Relaxed crystal structures

HfTe2 (P-3m1), relaxed in r2SCAN:
{"group": "P-3m1", "cell": {"a": 4.01, "c": 7.007}, "sites": [["Hf", "1a", 0, 0, 0], ["Te", "2d", "1/3", "2/3", 0.2475]]}

CoTe2 (R-3m), relaxed in r2SCAN+rVV10:
{"group": "R-3m", "cell": {"a": 3.681, "c": 17.946}, "sites": [["Co", "3a", 0, 0, 0], ["Te", "6c", 0, 0, 0.2568]]}

CoTe2 (R-3m), relaxed in r2SCAN+rVV10:
{"group": "R-3m", "cell": {"a": 3.719, "c": 34.52}, "sites": [["Co", "6c", 0, 0, 0.0807], ["Te", "6c", 0, 0, 0.2133], ["Te", "6c", 0, 0, 0.3756]]}

CoTe2 (P-3m1), no spin, relaxed in r2SCAN+rVV10:
{"group": "P-3m1", "cell": {"a": 3.747, "c": 5.545}, "sites": [["Co", "1a", 0, 0, 0], ["Te", "2d", "1/3", "2/3", 0.2382]]}

TiTe2 (P-3m1), relaxed in LDA:
{"group": "P-3m1", "cell": {"a": 3.666, "c": 6.335}, "sites": [["Ti", "1a", 0, 0, 0], ["Te", "2d", "1/3", "2/3", 0.2693]]}
